Cr6AlSi (P4/mmm)

This crystal was derived from Fe6AlSi (P4/mmm; itself a constructed crystal) by replacing Fe by Cr.

Method
The geometry is from r2SCAN (our DFT code, 500 eV cutoff) under symmetry constraints. Values from the machine-learned potential PET-OMat-S follow a separate relaxation.

Computing times, on virtual CPUs of a shared AMD EPYC server
Method | k-points | One run
r2SCAN (our DFT code) | 10×10×5 | 91 s on 1 CPU
LAK (VASP) | 10×10×5 | not given
r2SCAN-L (VASP) | 10×10×5 | not given
PET-OMat-S | n/a | under 1 s on 1 CPU
One run is the wall time to compute the 8-atom cell from scratch, at fixed geometry with those k-points, plus any analysis of its bands, orbitals and charges, which differs between methods.

The cell's proportions changed by 35% as it relaxed. r2SCAN tends to overstate a metal's moments. Bulk Cr6AlSi was computed with parallel spins. At its relaxed geometry under PBEsol, one antiparallel start ends about 35 meV per magnetic atom higher, and no other order was tried. That test may not hold for r2SCAN, which finds much larger moments.

Properties
Property | Method and value
Formation energy (eV/atom) | PET-OMat-S gives −0.066
Volume per atom (Å³) | PET-OMat-S gives 12.47
Bulk modulus (GPa) | PET-OMat-S gives 151

LDA in the program VASP has no result, as it relaxes the parent to another structure. The hybrid HSE06 in our DFT code has no result, as its electronic state failed the program's own checks.

Stability
At 0 K, PBEsol in our DFT code finds no imaginary vibration at the zone centre.

Structure
The crystal is tetragonal (P4/mmm). Its primitive cell in POSCAR format:
Cr6AlSi
1.0
4.1281 0 0
0 4.1281 0
0 0 5.9783
Al Si Cr
1 1 6
Direct
0.5 0.5 0
0.5 0.5 0.5
0 0 0
0 0 0.5
0 0.5 0.2553
0 0.5 0.7447
0.5 0 0.2553
0.5 0 0.7447